Relaxed point defects in MgSnZnO4 (P4122)

Each is one defect in a periodic cell, named by the atoms that it adds and removes. Nearby atoms may have rearranged, and its site needn't be the most stable one. Unless it was free, the lattice is the bulk crystal's, which may come from another functional.

O in place of one Sn atom (Mg16O65Sn15Zn16, charge -3, atomic moments summing to 0.9 μB), loosely relaxed in r2SCAN:
112
Lattice="6.0982 6.0982 -8.6217 6.0982 -6.0982 -8.6217 -6.0982 6.0982 -8.6217" pbc="T T T"
Mg 4.704 6.124 -23.723
O 6.022 4.566 -23.605
O 4.571 3.231 -21.644
O 4.574 6.047 -21.648
O 7.657 3.207 -21.468
Mg 6.109 4.705 -21.546
O 2.945 4.629 -19.487
O 6.198 4.599 -19.498
O 6.197 1.55 -19.363
Sn 7.526 3.07 -19.389
O 9.012 1.563 -19.325
Sn 1.547 3.031 -19.297
O 2.912 7.653 -19.327
Zn 4.589 4.567 -18.298
O 7.647 0.104 -17.341
Mg 5.967 1.462 -17.287
O 7.676 2.931 -17.334
O 1.366 3.049 -17.311
O 1.533 6.212 -17.328
O 1.538 8.988 -17.338
O 10.687 0.123 -17.163
Sn 9.148 1.449 -17.245
Mg 0.075 1.556 -17.225
O 4.755 3.046 -17.189
O 4.579 6.207 -17.158
Sn 3.061 7.532 -17.245
Zn 1.523 4.568 -16.189
Zn 7.54 4.567 -16.168
Zn 1.558 10.52 -16.05
Mg 4.587 0.057 -15.155
O 6.02 1.551 -15.18
O 9.299 1.561 -15.168
Sn 4.57 3.018 -15.204
O -0.07 7.665 -15.173
O 3.191 7.66 -15.16
O -0.085 1.562 -15.144
Sn -1.422 3.075 -15.093
Mg -1.41 6.121 -15.09
Mg 4.688 6.098 -15.084
Sn -1.439 9.17 -15.08
O 6.032 -1.535 -14.959
O 9.294 -1.513 -15.025
O -0.089 4.601 -14.993
O 3.167 4.622 -15.006
O 5.986 4.563 -14.994
O 3.198 -1.586 -14.936
O 3.248 1.54 -14.944
Zn 1.578 1.549 -14.061
Zn 7.576 1.539 -14.052
Zn 1.531 7.63 -13.991
O 4.567 -2.908 -12.986
O 4.599 -0.092 -12.965
O -1.546 3.205 -13.025
O 4.561 3.244 -13.006
Mg 6.084 4.676 -12.96
O -1.533 6.038 -13.035
O 4.56 6.057 -13.004
O 7.652 -2.849 -12.859
Sn 3.077 -1.406 -12.892
Mg 6.125 -1.417 -12.907
Sn 9.148 -1.403 -12.932
O 7.651 -0.035 -12.857
O 7.641 3.194 -12.883
Mg -0.002 4.706 -12.935
Sn 3.063 4.684 -12.941
O 1.545 -0.064 -12.84
O 1.534 3.228 -12.842
O 1.541 6.038 -12.845
Zn -1.522 1.541 -11.868
Zn 4.573 1.565 -11.931
Zn -1.567 7.644 -11.805
O 6.221 -1.532 -10.87
O -3.162 4.493 -10.94
O 0.077 4.574 -10.879
O 6.203 4.583 -10.878
O -3.245 7.643 -10.937
O 2.927 -1.525 -10.827
Mg 1.421 0.022 -10.781
Mg 7.519 0.004 -10.781
Sn 1.427 3.076 -10.78
Sn 7.529 3.057 -10.809
O 2.917 4.577 -10.847
Mg 1.414 6.118 -10.772
Mg -4.57 6.167 -10.753
O 6.194 -4.549 -10.682
O 0.077 1.556 -10.696
O 2.906 1.568 -10.698
O 6.168 1.553 -10.715
Zn 4.658 -1.522 -9.705
Zn -1.561 4.622 -9.718
Zn 4.619 4.636 -9.709
O 1.534 0.098 -8.703
O 1.543 2.929 -8.698
O -3.444 5.738 -8.742
O -4.892 6.003 -8.678
Mg 0 1.441 -8.613
Sn 3.05 1.445 -8.625
Mg 6.103 1.437 -8.637
O 4.53 -3.161 -8.535
O 4.572 0.102 -8.544
O -1.544 2.901 -8.53
O 4.56 2.933 -8.544
O -1.28 6 -8.484
Zn 1.47 4.641 -7.542
O -0.057 1.544 -6.53
O 3.196 1.563 -6.549
O 3.182 -1.525 -6.419
Sn -1.406 3.06 -6.446
Zn 1.532 1.567 -5.315
Sn 3.04 -1.407 -4.354
O 1.514 -0.092 -4.274
Zn -1.47 1.541 -3.198

O in place of one Sn atom (Mg16O65Sn15Zn16, charge +1, atomic moments summing to 2.6 μB), loosely relaxed in r2SCAN:
112
Lattice="6.0982 6.0982 -8.6217 6.0982 -6.0982 -8.6217 -6.0982 6.0982 -8.6217" pbc="T T T"
Mg 4.687 6.108 -23.72
O 6.036 4.579 -23.645
O 4.565 3.22 -21.654
O 4.572 6.036 -21.653
Mg 6.101 4.692 -21.553
O 7.647 3.198 -21.466
O 2.919 4.588 -19.491
O 6.172 4.573 -19.486
Sn 7.515 3.054 -19.393
O 6.158 1.531 -19.317
O 9.005 1.548 -19.312
O 2.907 7.665 -19.325
Zn 4.572 4.615 -18.343
O 7.581 0.098 -17.318
Mg 6.024 1.47 -17.273
O 7.631 2.902 -17.321
O 1.457 3.024 -17.3
O 1.531 6.189 -17.333
O 1.554 9.007 -17.333
O 4.243 -0.045 -17.172
O 10.715 0.097 -17.171
O 3.05 0.73 -17.244
Sn 9.149 1.412 -17.244
Mg 0.075 1.468 -17.217
O 4.642 3.024 -17.191
O 4.568 6.189 -17.157
Sn 3.049 7.519 -17.245
Zn 7.603 4.577 -16.178
Zn 1.528 4.615 -16.146
Zn 1.569 10.49 -16.033
O -0.058 1.531 -15.174
O 5.958 1.522 -15.223
O 9.291 1.548 -15.177
O -0.06 7.652 -15.175
O 3.193 7.665 -15.165
Sn -1.415 3.053 -15.098
Sn 4.613 3.062 -15.129
Mg -1.404 6.11 -15.102
Mg 4.688 6.115 -15.081
Sn -1.423 9.156 -15.103
O 3.203 -1.546 -14.959
O 5.99 -1.49 -15.033
O 9.297 -1.53 -15.028
Mg 4.616 0.031 -15.017
O -0.073 4.573 -15.005
O 3.18 4.589 -14.999
O 6.003 4.557 -15.02
O 3.198 1.541 -14.949
Zn 7.579 1.53 -14.057
Zn 1.494 1.534 -13.973
Zn 1.525 7.621 -13.996
O 4.574 -2.898 -12.987
Sn 9.148 -1.399 -12.951
O 4.565 -0.068 -12.972
O -1.548 3.198 -13.025
O 4.547 3.213 -13.021
O -1.533 6.023 -13.035
O 4.571 6.045 -12.998
Sn 3.056 -1.425 -12.881
Mg 6.109 -1.413 -12.926
O 7.627 -0.054 -12.87
O 7.624 3.2 -12.881
Mg -0.001 4.692 -12.937
Sn 3.05 4.699 -12.917
Mg 6.089 4.685 -12.942
O 7.651 -2.885 -12.85
O 1.535 -0.075 -12.833
O 1.535 3.22 -12.836
O 1.528 6.036 -12.837
Zn -1.524 1.523 -11.872
Zn -1.491 7.634 -11.896
Zn 4.561 1.555 -11.847
O -3.202 4.552 -10.909
O -3.197 7.638 -10.92
O 2.905 -1.545 -10.823
O 6.196 -1.542 -10.85
Mg 1.406 0.011 -10.767
Mg 7.51 0.016 -10.788
Sn 1.425 3.057 -10.766
Sn 7.514 3.052 -10.798
O 0.064 4.578 -10.845
O 2.902 4.568 -10.84
O 6.208 4.607 -10.836
Mg 1.412 6.107 -10.769
Sn 7.585 -3.038 -10.742
O 6.167 1.548 -10.703
O 0.062 1.553 -10.694
O 2.897 1.553 -10.697
O 6.24 -4.577 -10.645
Zn -1.567 4.391 -9.834
Zn 4.597 -1.52 -9.691
Zn 4.585 4.583 -9.696
O 1.53 0.083 -8.7
O 1.543 2.912 -8.694
O -4.243 6.053 -8.696
Mg 0.004 1.424 -8.616
Sn 3.05 1.426 -8.624
Mg 6.096 1.424 -8.631
O 4.557 2.912 -8.553
O 4.569 -3.196 -8.548
O 4.57 0.083 -8.546
O -1.552 2.908 -8.535
Zn 1.515 4.583 -7.551
O -0.067 1.549 -6.544
O 3.204 1.553 -6.55
O 3.195 -1.546 -6.423
Sn -1.414 3.053 -6.448
Zn 1.54 1.555 -5.4
Sn 3.043 -1.425 -4.364
O 1.535 -0.067 -4.274
Zn -1.481 1.53 -3.19
Mg 1.484 0.03 -2.229

Mg in place of one O atom (Mg17O63Sn16Zn16, charge +2), loosely relaxed in r2SCAN:
112
Lattice="6.0982 6.0982 -8.6217 6.0982 -6.0982 -8.6217 -6.0982 6.0982 -8.6217" pbc="T T T"
Mg 4.701 6.068 -23.725
O 6.046 4.552 -23.609
O 4.571 3.183 -21.621
O 4.656 6.063 -21.629
O 7.705 3.139 -21.487
Mg 6.135 4.545 -21.534
Sn 3.09 4.675 -21.544
Zn 4.397 7.676 -20.456
O 6.222 4.516 -19.48
O 2.924 4.599 -19.468
Sn 7.575 3.006 -19.411
O 6.221 1.497 -19.342
O 9.05 1.495 -19.332
O 2.857 7.706 -19.342
O 2.933 1.58 -19.198
Zn 4.619 4.587 -18.345
O 1.512 6.344 -17.449
O 1.542 0.107 -17.294
Mg 6.142 1.404 -17.283
Sn 9.166 1.382 -17.261
O 4.679 2.934 -17.26
O 7.695 2.875 -17.329
Sn 3.065 7.619 -17.276
O 1.546 9.076 -17.349
O 4.636 0.04 -17.154
O 1.487 2.981 -17.182
O 4.539 6.207 -17.212
O 10.707 0.068 -17.14
Sn 3.119 1.419 -17.102
Zn 1.39 4.864 -16.396
Zn 7.581 4.553 -16.201
O 6.064 1.497 -15.192
O 9.307 1.513 -15.167
Sn 4.662 2.977 -15.166
O -0.05 7.622 -15.196
O 3.208 7.638 -15.205
Mg 4.851 -0.101 -15.126
O 5.961 4.535 -15.058
Mg -1.396 6.114 -15.092
Mg 4.681 6.097 -15.149
Sn -1.405 9.137 -15.087
O 3.261 -1.549 -15.031
O 9.332 -1.54 -14.995
O -0.029 1.617 -15.034
Mg 1.548 2.885 -14.968
O 2.99 4.428 -15.029
O -0.001 4.461 -15.02
Zn 7.627 1.532 -14.006
Zn 1.548 7.606 -14.027
O 4.593 -0.077 -13.069
Zn 0.505 1.294 -13.124
O 4.529 3.199 -13.066
O 4.568 6.044 -13.083
O 4.613 -2.924 -13.024
Sn 3.107 -1.464 -12.954
O -1.554 3.213 -13.034
Mg 6.105 4.712 -12.987
O -1.523 6.048 -13.022
Mg 6.147 -1.445 -12.925
O 7.679 -0.068 -12.868
O 1.504 3.141 -12.927
O 7.648 3.231 -12.886
Mg -0.02 4.714 -12.901
Sn 3.082 4.697 -12.936
O 1.542 5.996 -12.869
O 7.692 -2.905 -12.817
O 1.548 -0.216 -12.789
Zn 4.556 1.525 -11.911
Zn -1.522 7.634 -11.799
O 2.968 -1.591 -10.867
O 0.122 1.506 -10.939
O 0.104 4.533 -10.876
O 2.932 4.532 -10.884
O -3.184 4.586 -10.867
O 6.16 4.632 -10.896
O 6.216 -1.516 -10.841
Mg 7.495 0.067 -10.841
O 6.144 1.597 -10.75
Sn 1.474 3.052 -10.78
Sn 7.486 3.115 -10.802
Mg 1.441 6.077 -10.789
O 6.208 -4.527 -10.681
Sn 7.574 -3.025 -10.729
Mg 1.487 -0.091 -10.748
O 2.908 1.524 -10.711
Zn 4.603 -1.533 -9.71
Zn -1.503 4.585 -9.719
Zn 4.605 4.577 -9.697
Mg 6.101 -4.688 -8.654
O 1.534 0.059 -8.727
Mg 6.072 1.505 -8.675
O 1.538 2.863 -8.729
O 1.57 6.127 -8.721
Mg 0.014 1.394 -8.641
Sn 3.063 1.399 -8.625
O -1.485 2.908 -8.58
O 4.576 -3.218 -8.533
O 4.599 0.067 -8.542
O 4.542 2.916 -8.549
Zn 1.581 4.541 -7.558
Zn -4.548 4.607 -7.523
O -0.048 1.499 -6.577
O 3.211 1.548 -6.557
Sn 4.562 -3.027 -6.488
Sn -1.376 3.019 -6.477
O 3.182 -1.501 -6.404
O 0.018 4.489 -6.374
Zn 1.537 1.561 -5.397
Sn 3.037 -1.369 -4.312
O 1.532 -0.03 -4.231
Zn -1.474 1.52 -3.241
Mg 1.448 0.043 -2.138

Mg in place of one O atom (Mg17O63Sn16Zn16, charge +4), loosely relaxed in r2SCAN:
112
Lattice="6.0982 6.0982 -8.6217 6.0982 -6.0982 -8.6217 -6.0982 6.0982 -8.6217" pbc="T T T"
Mg 4.7 6.105 -23.724
O 5.967 4.576 -23.643
O 4.554 3.186 -21.665
Mg 6.104 4.685 -21.588
O 4.496 6.049 -21.638
O 7.646 3.209 -21.503
Sn 3.08 4.588 -21.487
O 2.882 4.58 -19.452
O 6.154 4.555 -19.513
Sn 7.509 3.05 -19.449
O 2.882 7.68 -19.389
O 8.952 1.504 -19.322
O 2.878 1.583 -19.332
Zn 4.586 4.614 -18.341
Mg 6.01 1.44 -17.482
O 1.531 6.21 -17.35
O 1.5 0.087 -17.312
Sn 3.005 1.426 -17.282
Sn 9.131 1.463 -17.279
O 1.534 2.927 -17.3
O 7.569 2.857 -17.335
O 1.541 9.014 -17.307
O 4.556 6.177 -17.166
Sn 3.05 7.543 -17.248
O 4.568 0.116 -17.135
O 10.597 0.088 -17.15
O 4.588 2.881 -17.145
O 7.529 0.146 -16.978
Zn 7.622 4.549 -16.176
Zn 1.43 4.642 -16.194
Zn 1.469 10.67 -16.171
O -0.115 1.558 -15.164
O 3.245 1.565 -15.18
O -0.096 7.653 -15.187
O 3.204 7.67 -15.179
Mg 4.435 -0.1 -15.14
O 9.202 1.489 -15.114
Sn -1.451 3.083 -15.097
Sn 4.452 3.227 -15.14
Mg -1.422 6.12 -15.082
Mg 4.68 6.173 -15.08
Sn -1.457 9.15 -15.127
O 9.15 -1.48 -15.003
O 6.082 -1.364 -15.041
O 5.984 4.506 -15.039
O -0.108 4.573 -14.98
O 3.093 4.685 -15.021
Mg 7.727 0.068 -14.949
Zn 1.508 7.652 -14.056
Zn 1.479 1.529 -14.006
O 4.567 -0.039 -13.102
Zn 8.68 1.714 -13.136
O 4.507 3.209 -13.082
O 4.578 -2.872 -13.037
O 7.689 -0.017 -12.965
O -1.709 3.088 -13.011
O -1.54 6.021 -13.014
O 4.555 6.045 -13.033
Sn 3.045 -1.422 -12.933
Mg 6.06 -1.404 -12.898
O 1.532 -0.07 -12.877
O 1.528 3.213 -12.896
Mg -0.012 4.7 -12.937
Sn 3.016 4.739 -12.917
Mg 6.067 4.682 -12.942
O 1.5 6.057 -12.882
O 7.61 -2.865 -12.841
O 7.617 3.274 -12.793
Zn 4.585 1.54 -11.883
Zn -1.565 7.623 -11.894
Zn -1.406 1.465 -11.743
O 2.906 -1.568 -10.869
O 6.156 -1.482 -10.869
O 6.109 4.621 -10.859
Mg 1.386 6.099 -10.87
Sn 7.475 -3.019 -10.754
Mg 1.441 -0.034 -10.783
Mg 7.484 0.033 -10.758
Sn 1.449 3.015 -10.844
O 0.079 4.543 -10.848
O -3.224 4.622 -10.833
O 2.858 4.583 -10.843
O 0.066 7.613 -10.786
O 6.125 -4.52 -10.67
O 0.13 1.49 -10.687
O 2.924 1.517 -10.739
O 6.17 1.574 -10.713
Sn 7.463 3.14 -10.713
Zn 4.559 -1.513 -9.704
Zn -1.549 4.573 -9.725
Zn 4.535 4.583 -9.696
O 1.533 2.772 -8.793
O 1.543 0.02 -8.715
Sn 3.069 1.355 -8.659
Mg 6.064 -4.676 -8.612
Mg 0.011 1.364 -8.636
Mg 6.09 1.427 -8.624
O -1.525 2.928 -8.554
O 4.51 2.911 -8.563
O 4.502 -3.182 -8.528
O 4.593 0.051 -8.531
Zn 1.431 4.275 -7.758
O -0.056 1.596 -6.569
O 3.171 1.566 -6.57
Sn -1.432 3.065 -6.48
O 3.163 -1.547 -6.371
O -2.946 4.516 -6.403
Zn 1.526 1.556 -5.392
Sn 3.005 -1.339 -4.294
O 1.476 -0.026 -4.24
Zn -1.527 1.534 -3.249
Mg 1.351 0.046 -2.169

Mg in place of one O atom (Mg17O63Sn16Zn16, charge +3, atomic moments summing to 0.6 μB), loosely relaxed in r2SCAN:
112
Lattice="6.0982 6.0982 -8.6217 6.0982 -6.0982 -8.6217 -6.0982 6.0982 -8.6217" pbc="T T T"
Mg 4.696 6.064 -23.722
O 6.048 4.556 -23.61
O 4.57 3.186 -21.627
Sn 3.088 4.678 -21.55
O 4.651 6.063 -21.623
O 7.696 3.135 -21.475
Mg 6.128 4.542 -21.53
Zn 4.392 7.68 -20.453
O 6.206 4.506 -19.46
O 2.918 4.582 -19.464
Sn 7.567 3.002 -19.4
O 6.198 1.498 -19.322
O 9.039 1.493 -19.326
O 2.924 1.58 -19.293
O 2.857 7.707 -19.335
Zn 4.606 4.607 -18.35
O 1.52 6.337 -17.444
O 1.563 0.116 -17.291
Sn 3.124 1.409 -17.271
Mg 6.151 1.386 -17.266
Sn 9.165 1.377 -17.258
O 7.677 2.869 -17.314
Sn 3.067 7.622 -17.269
O 1.55 9.077 -17.347
O 1.549 2.924 -17.172
O 4.608 2.907 -17.196
O 4.538 6.199 -17.193
O 4.611 0.05 -17.137
O 10.706 0.067 -17.138
Zn 1.423 4.839 -16.423
O 6.028 1.505 -15.178
O 9.296 1.515 -15.165
O -0.043 7.624 -15.196
O 3.213 7.64 -15.198
Mg 4.837 -0.11 -15.113
Sn 4.754 3.061 -15.136
O 6.016 4.599 -15.052
Mg -1.381 6.112 -15.104
Mg 4.709 6.145 -15.131
Sn -1.401 9.138 -15.095
O 3.254 -1.54 -15.025
O 9.332 -1.54 -14.996
O -0.034 1.607 -15.029
O 3.009 4.33 -15.033
O 0.022 4.445 -15.043
Mg 1.489 2.905 -14.946
Zn 7.634 1.532 -13.992
Zn 1.548 7.609 -14.025
O 4.577 -0.07 -13.07
Zn 0.488 1.283 -13.111
O 4.543 3.191 -13.073
O 4.561 6.036 -13.084
O 4.609 -2.921 -13.02
O -1.552 3.213 -13.036
Mg 6.117 4.737 -12.965
O -1.51 6.035 -13.042
Sn 3.098 -1.469 -12.943
Mg 6.138 -1.431 -12.929
O 7.674 -0.066 -12.863
O 1.505 3.136 -12.922
O 7.645 3.236 -12.887
Mg -0.017 4.707 -12.902
Sn 3.08 4.685 -12.929
O 1.546 5.988 -12.878
O 7.681 -2.891 -12.837
O 1.538 -0.221 -12.779
Zn 4.561 1.514 -11.891
Zn -1.489 7.624 -11.861
O 2.955 -1.596 -10.857
O 0.115 1.507 -10.934
O 0.1 4.537 -10.872
O 2.928 4.529 -10.884
O -3.186 4.596 -10.868
O 6.156 4.632 -10.893
Sn 7.546 -3.019 -10.77
O 6.204 -1.511 -10.833
Mg 7.496 0.068 -10.837
Sn 1.469 3.049 -10.773
Sn 7.488 3.115 -10.8
Mg 1.436 6.078 -10.788
O 6.202 -4.528 -10.677
Mg 1.481 -0.09 -10.741
O 2.909 1.528 -10.713
O 6.15 1.597 -10.746
Zn 4.587 -1.531 -9.7
Zn -1.506 4.564 -9.726
Zn 4.597 4.575 -9.693
O 1.539 0.068 -8.727
Mg 6.076 1.503 -8.672
O 1.539 2.865 -8.727
O 1.563 6.125 -8.712
Mg 6.097 -4.695 -8.648
Mg 0.018 1.398 -8.636
Sn 3.07 1.408 -8.627
O -1.486 2.912 -8.576
O 4.548 2.918 -8.554
O 4.578 -3.222 -8.53
O 4.601 0.068 -8.545
Zn 1.538 -1.528 -7.592
Zn 1.585 4.53 -7.553
Zn -4.548 4.596 -7.516
O -0.038 1.525 -6.575
O 3.219 1.547 -6.559
Sn 4.559 -3.032 -6.486
Sn -1.377 3.03 -6.474
O 3.197 -1.498 -6.407
O 0.013 4.503 -6.377
Zn 1.553 1.565 -5.407
Sn 3.041 -1.368 -4.316
O 1.539 -0.024 -4.237
Zn -1.493 1.524 -3.241
Mg 1.424 0.036 -2.167

Mg in place of one Sn atom (Mg17O64Sn15Zn16, charge -2), relaxed in r2SCAN:
112
Lattice="6.0982 6.0982 -8.6217 6.0982 -6.0982 -8.6217 -6.0982 6.0982 -8.6217" pbc="T T T"
Mg 4.683 6.101 -23.712
O 6.022 4.562 -23.625
O 4.559 3.198 -21.633
Mg 6.101 4.69 -21.557
O 4.56 6.024 -21.64
O 7.644 3.197 -21.476
Sn 3.044 4.668 -21.545
Zn 4.571 7.622 -20.484
O 2.921 4.583 -19.479
O 6.182 4.572 -19.487
Sn 7.524 3.05 -19.398
O 2.893 1.541 -19.344
O 6.191 1.533 -19.347
O 9.01 1.546 -19.326
O 2.904 7.639 -19.325
Zn 4.578 4.522 -18.286
O 7.636 0.08 -17.334
Mg 6.017 1.406 -17.268
O 1.51 2.917 -17.309
O 7.65 2.911 -17.328
O 1.531 6.177 -17.324
O 1.543 8.993 -17.323
O 4.574 0.066 -17.152
O 10.66 0.081 -17.156
Mg 0.083 1.405 -17.221
Mg 3.05 1.4 -17.245
Sn 9.148 1.432 -17.246
O 4.589 2.917 -17.181
O 4.568 6.175 -17.167
Mg 0.006 7.514 -17.244
Sn 3.051 7.518 -17.244
Zn 1.521 4.523 -16.205
Zn 7.589 4.564 -16.16
Mg 4.631 0.022 -15.152
O 6.029 1.535 -15.169
O 9.287 1.547 -15.165
Sn 4.62 3.019 -15.153
O -0.075 7.631 -15.168
O 3.195 7.639 -15.165
O -0.091 1.534 -15.143
O 3.206 1.541 -15.146
Sn -1.424 3.052 -15.091
Mg -1.418 6.1 -15.084
Mg 4.68 6.089 -15.092
Sn -1.421 9.152 -15.083
O 3.185 -1.567 -14.999
O 6.022 -1.537 -14.996
O 9.286 -1.544 -15.011
O -0.082 4.573 -15.004
O 3.179 4.583 -15.011
O 6.001 4.552 -15.006
Zn 1.582 1.524 -14.077
Zn 7.594 1.526 -14.018
Zn 1.529 7.623 -14.005
O 4.553 -2.907 -13.012
O 4.572 -0.081 -13.009
O -1.544 3.196 -13.013
O 4.555 3.203 -13.024
O -1.534 6.032 -13.014
O 4.562 6.029 -13.017
Sn 3.053 -1.418 -12.936
Mg 6.105 -1.423 -12.925
O 1.537 -0.067 -12.854
O 7.636 -0.069 -12.853
O 1.541 3.197 -12.857
O 7.645 3.192 -12.856
Mg -0.001 4.69 -12.933
Sn 3.055 4.669 -12.945
Mg 6.094 4.675 -12.943
O 1.539 6.025 -12.85
O 7.643 -2.896 -12.845
Zn 4.582 1.538 -11.89
Zn -1.581 7.623 -11.792
O 2.914 -1.54 -10.855
O 6.196 -1.547 -10.863
O -3.182 4.531 -10.869
O 0.078 4.562 -10.866
O 2.912 4.554 -10.857
O 6.176 4.562 -10.872
Mg 1.419 0.002 -10.785
Mg 7.518 -0.01 -10.777
Sn 1.422 3.053 -10.786
Sn 7.526 3.055 -10.778
Mg 1.417 6.101 -10.778
O 6.169 -4.564 -10.699
Sn 7.578 -3.079 -10.717
O 0.077 1.533 -10.701
O 2.907 1.548 -10.7
O 6.174 1.534 -10.702
Zn 4.609 -1.535 -9.708
Zn 4.597 4.594 -9.7
Zn -1.529 4.652 -9.661
O 1.534 0.076 -8.704
O 1.544 2.905 -8.704
O -4.572 6.164 -8.715
Mg -0.005 1.416 -8.624
Sn 3.049 1.424 -8.623
O 4.548 -3.189 -8.539
O 4.565 0.075 -8.542
O -1.541 2.895 -8.546
O 4.556 2.905 -8.543
Zn -4.566 4.65 -7.586
Zn 1.503 4.594 -7.546
O -0.074 1.534 -6.545
O 3.192 1.548 -6.546
Sn -1.426 3.054 -6.47
O 3.186 -1.54 -6.391
Zn 1.517 1.536 -5.357
Sn 3.048 -1.418 -4.31
O 1.528 -0.082 -4.237
Zn -1.494 1.525 -3.23
Mg 1.468 0.022 -2.095

Mg in place of one Sn atom (Mg17O64Sn15Zn16, charge -1, atomic moments summing to 0.9 μB), loosely relaxed in r2SCAN:
112
Lattice="6.0982 6.0982 -8.6217 6.0982 -6.0982 -8.6217 -6.0982 6.0982 -8.6217" pbc="T T T"
Mg 4.685 6.102 -23.711
O 6.026 4.562 -23.633
O 4.558 3.198 -21.635
Mg 6.101 4.689 -21.554
O 4.563 6.025 -21.645
O 7.642 3.193 -21.474
Zn 4.573 7.618 -20.485
O 2.921 4.583 -19.483
O 6.18 4.569 -19.486
Sn 7.52 3.046 -19.397
O 2.899 1.546 -19.323
O 6.175 1.528 -19.331
O 9.009 1.54 -19.321
O 2.906 7.642 -19.324
Zn 4.581 4.538 -18.288
O 7.61 0.083 -17.326
Mg 6.025 1.45 -17.265
O 1.507 2.927 -17.318
O 7.649 2.907 -17.326
O 1.53 6.177 -17.329
O 1.545 8.995 -17.325
O 4.506 0.031 -17.165
O 10.685 0.083 -17.164
Mg 0.075 1.45 -17.225
Sn 9.148 1.428 -17.246
Mg 3.05 1.533 -17.245
O 4.593 2.927 -17.172
O 4.569 6.177 -17.161
Mg 0.004 7.512 -17.245
Sn 3.051 7.513 -17.244
Zn 1.518 4.538 -16.203
Zn 7.593 4.57 -16.163
O -0.075 1.529 -15.159
O 3.201 1.547 -15.167
O 6.012 1.523 -15.187
O 9.287 1.54 -15.17
O -0.073 7.633 -15.169
O 3.194 7.642 -15.165
Mg 4.613 0.027 -15.113
Sn -1.42 3.047 -15.092
Sn 4.624 3.032 -15.135
Mg -1.415 6.099 -15.085
Mg 4.682 6.091 -15.087
Sn -1.426 9.147 -15.083
O 3.181 -1.564 -15
O 6.006 -1.523 -15.015
O 9.289 -1.541 -15.019
O -0.08 4.569 -15.004
O 3.178 4.583 -15.007
O 6.007 4.552 -15.001
Zn 1.584 1.525 -14.061
Zn 7.589 1.522 -14.026
Zn 1.527 7.619 -14.004
O 4.556 -2.908 -13.009
O 4.566 -0.083 -13.009
O -1.542 3.192 -13.015
O 4.554 3.202 -13.016
O -1.537 6.028 -13.012
O 4.565 6.03 -13.007
O 7.643 -2.897 -12.853
Sn 3.052 -1.425 -12.925
Mg 6.104 -1.421 -12.931
Sn 9.145 -1.426 -12.931
O 1.539 -0.07 -12.857
O 7.634 -0.068 -12.862
O 1.542 3.198 -12.854
O 7.642 3.189 -12.86
Mg -0.001 4.689 -12.936
Sn 3.053 4.674 -12.937
Mg 6.095 4.676 -12.938
O 1.536 6.025 -12.845
Zn 4.579 1.531 -11.881
Zn -1.582 7.623 -11.808
O 6.192 -1.547 -10.868
O -3.18 4.534 -10.869
O 0.073 4.562 -10.857
O 6.192 4.574 -10.853
O 2.91 -1.546 -10.849
Mg 1.417 0 -10.783
Mg 7.516 -0.008 -10.781
Sn 1.426 3.049 -10.784
Sn 7.525 3.049 -10.783
O 2.909 4.557 -10.849
Mg 1.415 6.101 -10.779
O 6.186 -4.576 -10.682
Sn 7.575 -3.067 -10.735
O 0.075 1.535 -10.7
O 2.907 1.545 -10.7
O 6.172 1.535 -10.702
Zn 4.606 -1.529 -9.706
Zn -1.531 4.593 -9.697
Zn 4.593 4.583 -9.7
O 1.533 0.074 -8.705
O 1.543 2.905 -8.703
O -4.506 6.129 -8.703
Mg -0.003 1.414 -8.623
Sn 3.049 1.421 -8.623
O 4.549 -3.192 -8.542
O 4.566 0.074 -8.541
O -1.544 2.898 -8.544
O 4.556 2.904 -8.543
Zn -4.566 4.592 -7.549
Zn 1.507 4.582 -7.546
O -0.072 1.535 -6.544
O 3.193 1.544 -6.546
Sn -1.425 3.049 -6.464
O 3.19 -1.546 -6.397
Zn 1.521 1.53 -5.366
Sn 3.048 -1.426 -4.322
O 1.534 -0.084 -4.237
Zn -1.489 1.522 -3.222
Mg 1.487 0.026 -2.135
